Relaxed structures from a DFT study of these cases:
- the Ti-Ti pair (Ti on Mo's site) in Mo (Im-3m); 108-site supercell
- Ti on Mo's site in Mo (Im-3m); 108-site supercell

They can include metastable forms, forms that only their symmetry keeps from distorting, and reference structures, such as a clean host or a free molecule. Many lattices were held, and may come from another functional. Learned potentials proposed many of the starting structures, and made any amorphous part.

A supercell with Ti in place of Mo and Ti in place of Mo (106 Mo and 2 Ti atoms), relaxed in r2SCAN:
108
Lattice="0 -9.4647 -9.4647 9.4647 -9.4647 0 -9.4647 -9.4647 0" pbc="T T T"
Mo -6.312 -18.927 -9.463
Mo 3.155 -18.929 -9.463
Mo -6.308 -15.774 -9.464
Mo 0 -9.467 -9.464
Ti -1.562 -23.677 -7.872
Mo 1.572 -23.661 -7.888
Mo -4.743 -20.496 -7.884
Mo -1.572 -20.507 -7.882
Mo 1.58 -20.506 -7.888
Mo 4.732 -20.506 -7.888
Mo -7.885 -17.354 -7.889
Mo -1.578 -17.35 -7.888
Mo 1.578 -17.352 -7.889
Mo 4.732 -17.355 -7.888
Mo -4.732 -17.35 -7.888
Mo 7.887 -17.347 -7.888
Mo -4.732 -14.197 -7.887
Mo -1.577 -14.197 -7.887
Mo 1.576 -14.196 -7.888
Mo 4.732 -14.203 -7.882
Mo -1.578 -11.043 -7.887
Mo 1.575 -11.042 -7.888
Mo 0.01 -22.081 -6.299
Mo -6.304 -18.935 -6.316
Mo -3.154 -18.927 -6.309
Mo -0.005 -18.933 -6.315
Mo 3.153 -18.927 -6.309
Mo -6.308 -15.777 -6.307
Mo -3.154 -15.775 -6.309
Mo 0.003 -15.777 -6.307
Mo 3.159 -15.769 -6.315
Mo 6.306 -15.785 -6.299
Mo -6.308 -12.621 -6.31
Mo -3.155 -12.62 -6.31
Mo 0.001 -12.62 -6.309
Mo 3.152 -12.62 -6.309
Mo 6.304 -12.614 -6.31
Mo -3.154 -9.467 -6.31
Mo 0.002 -9.466 -6.307
Mo 0.009 -6.319 -6.301
Mo -1.578 -20.506 -4.73
Mo 1.572 -20.513 -4.738
Mo -4.733 -17.354 -4.73
Mo -1.579 -17.352 -4.732
Mo 1.578 -17.353 -4.731
Mo 4.738 -17.346 -4.738
Mo -7.885 -14.195 -4.73
Mo -4.732 -14.196 -4.734
Mo -1.578 -14.196 -4.734
Mo 1.578 -14.195 -4.732
Mo 4.732 -14.196 -4.73
Mo 7.887 -14.197 -4.738
Mo -4.735 -11.04 -4.734
Mo -1.578 -11.042 -4.734
Mo 1.579 -11.041 -4.73
Mo 4.737 -11.047 -4.736
Mo -1.579 -7.889 -4.73
Mo 1.572 -7.882 -4.738
Mo -3.153 -18.929 -3.155
Mo 0.001 -18.927 -3.157
Mo -3.154 -15.775 -3.158
Mo -0.005 -15.769 -3.151
Mo 3.153 -15.775 -3.157
Mo -6.312 -12.621 -3.157
Mo 0.001 -12.62 -3.158
Mo 3.155 -12.622 -3.155
Mo 6.311 -12.62 -3.153
Mo -3.153 -9.463 -3.157
Mo 3.154 -9.464 -3.156
Mo -3.154 -6.31 -3.153
Mo 0.002 -6.312 -3.153
Mo 0 -3.156 -3.153
Mo -6.304 -15.768 -3.149
Mo -3.155 -12.62 -3.149
Mo -6.304 -9.47 -3.149
Mo -0.006 -9.47 -3.149
Mo -1.578 -17.355 -1.578
Mo 1.572 -17.346 -1.571
Mo -4.743 -14.2 -1.588
Mo -1.572 -14.203 -1.577
Mo 1.58 -14.196 -1.578
Mo 4.732 -14.196 -1.578
Mo -7.889 -11.04 -1.58
Mo -4.741 -11.033 -1.586
Mo -1.574 -11.032 -1.588
Mo 1.574 -11.047 -1.572
Mo 4.73 -11.04 -1.58
Mo 7.886 -11.042 -1.578
Mo -4.735 -7.885 -1.58
Mo -1.578 -7.885 -1.577
Mo 1.579 -7.889 -1.578
Mo 4.737 -7.883 -1.572
Mo -1.578 -4.732 -1.577
Mo 1.575 -4.731 -1.577
Mo 0.01 -15.785 -0.003
Mo -6.304 -12.62 0
Ti -3.171 -12.604 -0.016
Mo 0 -12.614 -0.006
Mo 3.156 -12.62 0.001
Mo -3.155 -9.47 0
Mo 0.001 -9.462 0.001
Mo 6.311 -9.466 0.001
Mo -3.155 -6.309 0
Mo 0.001 -6.31 0.001
Mo 3.152 -6.31 0.001
Mo 6.304 -6.31 -0.006
Mo -3.155 -3.155 0
Mo -0.001 -3.155 0

A supercell with Ti in place of Mo and Ti in place of Mo (106 Mo and 2 Ti atoms), relaxed in r2SCAN:
108
Lattice="0 -9.4647 -9.4647 9.4647 -9.4647 0 -9.4647 -9.4647 0" pbc="T T T"
Ti -1.577 -23.662 -7.895
Mo 1.57 -23.662 -7.887
Mo -4.729 -20.51 -7.892
Mo -1.577 -20.514 -7.887
Mo 1.574 -20.51 -7.892
Mo 4.73 -20.504 -7.885
Mo -4.735 -17.355 -7.885
Mo -1.577 -17.352 -7.887
Mo 1.58 -17.355 -7.885
Mo -7.891 -17.349 -7.892
Mo 4.736 -17.349 -7.892
Mo 7.887 -17.344 -7.887
Mo -4.733 -14.197 -7.887
Mo -1.577 -14.197 -7.887
Mo 1.578 -14.197 -7.887
Mo 4.74 -14.197 -7.887
Mo -1.577 -11.042 -7.887
Mo 1.58 -11.04 -7.885
Mo 0.006 -22.078 -6.3
Mo -3.153 -18.928 -6.31
Mo -0.002 -18.928 -6.31
Mo 3.155 -18.929 -6.311
Mo -6.308 -15.773 -6.31
Mo -3.154 -15.774 -6.312
Mo -0.001 -15.774 -6.312
Mo 3.153 -15.773 -6.31
Mo 6.303 -15.781 -6.3
Mo -6.308 -12.622 -6.31
Mo -3.154 -12.62 -6.312
Mo -0.001 -12.62 -6.312
Mo 3.153 -12.622 -6.31
Mo 6.303 -12.613 -6.3
Mo -3.153 -9.466 -6.31
Mo -0.002 -9.466 -6.31
Mo 3.155 -9.465 -6.311
Mo 0.006 -6.316 -6.3
Mo -1.577 -20.505 -4.731
Mo 1.575 -20.509 -4.739
Mo -1.577 -17.354 -4.733
Mo -4.73 -17.349 -4.726
Mo 1.575 -17.349 -4.726
Mo 4.735 -17.349 -4.739
Mo -7.885 -14.197 -4.731
Mo -4.734 -14.197 -4.733
Mo -1.577 -14.197 -4.724
Mo 1.579 -14.197 -4.733
Mo 4.731 -14.197 -4.731
Mo 7.887 -14.197 -4.741
Mo -4.73 -11.045 -4.726
Mo -1.577 -11.04 -4.733
Mo 1.575 -11.045 -4.726
Mo 4.735 -11.045 -4.739
Mo -1.577 -7.889 -4.731
Mo 1.575 -7.885 -4.739
Mo -0.002 -18.931 -3.154
Mo -3.161 -15.781 -3.164
Mo 0.006 -15.781 -3.164
Mo 3.157 -15.773 -3.154
Mo -6.312 -12.622 -3.154
Mo -3.161 -12.613 -3.164
Mo 0.006 -12.613 -3.164
Mo 3.157 -12.622 -3.154
Mo 6.311 -12.62 -3.153
Mo -6.31 -9.465 -3.154
Mo -3.153 -9.463 -3.154
Mo -0.002 -9.463 -3.154
Mo 3.155 -9.465 -3.154
Mo 6.312 -9.466 -3.154
Mo -3.154 -6.309 -3.153
Mo -0.001 -6.309 -3.153
Mo 3.153 -6.308 -3.154
Mo -0.001 -3.156 -3.153
Mo -1.577 -17.344 -1.578
Mo 1.574 -17.349 -1.573
Mo -4.725 -14.197 -1.578
Ti -1.577 -14.197 -1.569
Mo 1.57 -14.197 -1.578
Mo 4.732 -14.197 -1.578
Mo -7.885 -11.04 -1.58
Mo -4.729 -11.046 -1.573
Mo -1.577 -11.05 -1.578
Mo 1.574 -11.046 -1.573
Mo 4.73 -11.04 -1.58
Mo 7.887 -11.042 -1.578
Mo -4.735 -7.89 -1.58
Mo -1.577 -7.888 -1.578
Mo 1.58 -7.89 -1.58
Mo 4.736 -7.884 -1.573
Mo -1.577 -4.732 -1.577
Mo 1.578 -4.732 -1.578
Mo 0.018 -15.792 0
Mo -3.173 -12.602 0
Mo 0.018 -12.602 0
Mo 3.16 -12.621 0
Mo -6.31 -9.465 0
Mo -3.153 -9.46 0
Mo -0.002 -9.46 0
Mo 3.155 -9.465 0
Mo 6.311 -9.469 0
Mo -6.305 -6.308 0
Mo -3.154 -6.309 0
Mo -0.001 -6.309 0
Mo 3.15 -6.308 0
Mo 6.292 -6.328 0
Mo -3.154 -3.155 0
Mo -0.001 -3.155 0
Mo 3.15 -3.156 0
Mo -0.002 -0.005 0

A supercell with Ti in place of Mo and Ti in place of Mo (106 Mo and 2 Ti atoms), relaxed in r2SCAN:
108
Lattice="0 -9.4647 -9.4647 9.4647 -9.4647 0 -9.4647 -9.4647 0" pbc="T T T"
Mo 0.001 -18.928 -9.464
Mo 3.155 -18.93 -9.463
Mo -6.308 -15.772 -9.464
Mo 0 -15.774 -9.463
Mo 3.154 -15.776 -9.464
Mo -0.002 -9.467 -9.464
Ti -1.574 -23.665 -7.887
Mo 1.569 -23.663 -7.887
Ti -4.735 -20.504 -7.887
Mo -1.587 -20.516 -7.887
Mo 1.578 -20.506 -7.887
Mo 4.732 -20.506 -7.887
Mo -7.887 -17.352 -7.887
Mo -4.733 -17.36 -7.887
Mo -1.576 -17.351 -7.887
Mo 1.577 -17.352 -7.887
Mo 4.731 -17.353 -7.887
Mo 7.888 -17.344 -7.887
Mo -4.733 -14.197 -7.887
Mo -1.577 -14.198 -7.887
Mo 1.577 -14.198 -7.887
Mo 4.742 -14.188 -7.887
Mo -1.577 -11.042 -7.887
Mo 1.586 -11.041 -7.887
Mo 0.01 -22.077 -6.303
Mo -3.147 -18.92 -6.303
Mo 0.001 -18.928 -6.311
Mo 3.155 -18.93 -6.311
Mo -6.308 -15.772 -6.311
Mo -3.156 -15.773 -6.311
Mo 0 -15.774 -6.311
Mo 3.154 -15.776 -6.311
Mo 6.302 -15.784 -6.303
Mo -6.308 -12.62 -6.311
Mo -3.155 -12.62 -6.31
Mo -0.002 -12.619 -6.311
Mo 3.145 -12.627 -6.303
Mo 6.31 -12.62 -6.294
Mo -3.154 -9.467 -6.311
Mo -0.002 -9.467 -6.311
Mo 3.147 -9.457 -6.303
Mo 0.007 -6.317 -6.303
Mo -1.576 -20.506 -4.73
Mo 1.572 -20.512 -4.737
Mo -4.735 -17.353 -4.729
Mo -1.583 -17.357 -4.737
Mo 1.577 -17.352 -4.728
Mo 4.738 -17.346 -4.737
Mo -7.889 -14.199 -4.729
Mo -4.733 -14.198 -4.732
Mo -1.575 -14.199 -4.73
Mo 1.583 -14.192 -4.737
Mo 4.731 -14.198 -4.73
Mo 7.882 -14.192 -4.745
Mo -4.735 -11.04 -4.73
Mo -1.577 -11.041 -4.732
Mo 1.579 -11.04 -4.729
Mo 4.738 -11.047 -4.745
Mo -1.575 -7.886 -4.729
Mo 1.577 -7.887 -4.742
Mo -0.001 -18.931 -3.155
Mo -6.308 -15.773 -3.155
Mo -3.156 -15.774 -3.157
Mo -0.001 -15.774 -3.156
Mo 3.156 -15.773 -3.155
Mo -6.309 -12.62 -3.157
Mo -3.155 -12.62 -3.159
Mo -0.001 -12.619 -3.157
Mo 3.155 -12.62 -3.153
Mo 6.31 -12.62 -3.151
Mo -6.309 -9.465 -3.156
Mo -3.154 -9.465 -3.157
Mo -0.001 -9.466 -3.155
Mo 3.156 -9.465 -3.153
Mo 6.311 -9.465 -3.153
Mo -3.156 -6.309 -3.153
Mo -0.001 -6.309 -3.153
Mo -0.001 -3.154 -3.153
Mo -1.575 -17.351 -1.581
Mo 1.577 -17.352 -1.568
Mo -4.733 -14.198 -1.58
Mo -1.583 -14.192 -1.565
Mo 1.576 -14.199 -1.581
Mo 4.732 -14.198 -1.578
Mo -7.886 -11.04 -1.581
Mo -4.727 -11.047 -1.565
Mo -1.576 -11.041 -1.58
Mo 1.572 -11.047 -1.573
Mo 4.73 -11.04 -1.579
Mo 7.888 -11.041 -1.578
Mo -4.735 -7.889 -1.581
Mo -1.583 -7.893 -1.573
Mo 1.577 -7.887 -1.582
Mo 4.738 -7.882 -1.573
Mo -1.575 -4.735 -1.579
Mo 1.583 -4.727 -1.573
Mo 0.007 -15.782 -0.006
Mo -3.155 -12.62 -0.016
Mo 0.01 -12.612 -0.007
Mo 3.157 -12.62 0.001
Mo -6.317 -9.457 -0.006
Mo -3.147 -9.455 -0.007
Mo 6.311 -9.467 0.001
Mo -3.156 -6.308 0.001
Mo 6.302 -6.32 -0.007
Mo -3.155 -3.155 0.001
Mo -0.002 -3.154 0.001
Mo 3.145 -3.162 -0.007

A supercell with Ti in place of Mo and Ti in place of Mo (106 Mo and 2 Ti atoms), relaxed in r2SCAN:
108
Lattice="0 -9.4647 -9.4647 9.4647 -9.4647 0 -9.4647 -9.4647 0" pbc="T T T"
Mo 3.157 -22.085 -9.464
Mo -3.156 -18.926 -9.462
Mo -0.001 -18.927 -9.464
Mo 3.157 -18.927 -9.461
Mo -6.306 -15.776 -9.462
Mo 3.154 -12.621 -9.463
Mo -0.001 -9.466 -9.463
Ti -1.578 -23.662 -7.89
Mo 1.569 -23.661 -7.889
Mo -4.733 -20.507 -7.887
Mo -1.577 -20.515 -7.889
Mo 1.578 -20.506 -7.889
Mo 4.732 -20.508 -7.887
Mo -7.887 -17.353 -7.887
Mo -4.733 -17.352 -7.887
Mo -1.576 -17.352 -7.887
Mo 1.577 -17.352 -7.887
Mo 4.731 -17.353 -7.887
Mo 7.888 -17.344 -7.887
Mo -4.732 -14.195 -7.887
Mo -1.577 -14.196 -7.886
Mo 1.577 -14.197 -7.885
Mo 4.741 -14.196 -7.887
Mo -1.577 -11.043 -7.885
Mo 1.577 -11.042 -7.885
Mo 0.006 -22.078 -6.295
Mo -6.308 -18.927 -6.313
Mo -3.15 -18.932 -6.306
Mo -0.001 -18.926 -6.312
Mo 3.15 -18.935 -6.307
Mo 6.308 -18.929 -6.313
Mo -6.312 -15.769 -6.306
Mo -3.157 -15.776 -6.312
Mo 0 -15.775 -6.311
Mo 3.155 -15.776 -6.313
Mo 6.306 -15.778 -6.298
Mo -6.307 -12.62 -6.312
Mo -3.155 -12.62 -6.311
Mo 0 -12.62 -6.31
Mo 3.153 -12.62 -6.311
Mo 6.301 -12.612 -6.304
Mo -0.001 -9.466 -6.311
Mo 0.008 -6.319 -6.304
Mo -1.585 -20.498 -4.738
Mo 1.581 -20.503 -4.744
Mo -4.734 -17.354 -4.729
Mo -1.577 -17.35 -4.731
Mo 1.579 -17.352 -4.729
Mo 4.738 -17.347 -4.736
Mo -7.878 -14.205 -4.738
Mo -4.731 -14.196 -4.731
Mo -1.577 -14.197 -4.732
Mo 1.578 -14.197 -4.731
Mo 4.729 -14.196 -4.73
Mo 7.881 -14.203 -4.747
Mo -4.732 -11.04 -4.729
Mo -1.577 -11.042 -4.731
Mo 1.579 -11.04 -4.73
Mo 4.735 -11.047 -4.736
Mo -1.577 -7.89 -4.73
Mo 1.572 -7.885 -4.736
Mo -0.001 -18.938 -3.155
Mo -3.155 -15.774 -3.157
Mo -0.001 -15.774 -3.157
Mo 3.155 -15.774 -3.155
Mo -6.318 -12.621 -3.155
Mo -3.154 -12.62 -3.157
Mo -0.001 -12.62 -3.157
Mo 3.155 -12.621 -3.155
Mo 6.318 -12.62 -3.154
Mo -6.309 -9.464 -3.155
Mo -3.154 -9.464 -3.155
Mo -0.002 -9.465 -3.155
Mo 3.155 -9.464 -3.155
Mo 6.31 -9.464 -3.155
Mo -3.156 -6.311 -3.154
Mo -0.001 -6.302 -3.154
Mo 3.156 -6.31 -3.155
Ti 0.001 -3.154 -3.153
Mo -1.576 -17.351 -1.579
Mo 1.572 -17.345 -1.573
Mo -4.731 -14.196 -1.579
Mo -1.577 -14.197 -1.57
Mo 1.579 -14.197 -1.578
Mo 4.73 -14.196 -1.579
Mo -7.878 -11.033 -1.571
Mo -4.726 -11.047 -1.573
Mo -1.577 -11.041 -1.578
Mo 1.573 -11.047 -1.572
Mo 4.729 -11.041 -1.58
Mo 7.881 -11.034 -1.571
Mo -4.734 -7.889 -1.581
Mo -1.576 -7.889 -1.579
Mo 1.579 -7.891 -1.58
Mo 4.738 -7.882 -1.574
Mo -1.584 -4.739 -1.571
Mo 1.585 -4.739 -1.571
Mo 0.007 -15.782 -0.007
Mo -3.163 -12.613 -0.007
Mo 0.007 -12.613 -0.007
Mo -6.315 -9.47 -0.004
Mo 6.315 -9.471 -0.004
Mo -3.15 -6.305 -0.005
Mo 0 -6.311 0.001
Mo 3.148 -6.305 -0.004
Mo 6.3 -6.319 -0.006
Mo -3.156 -3.155 0.001
Mo 0 -3.155 -0.008
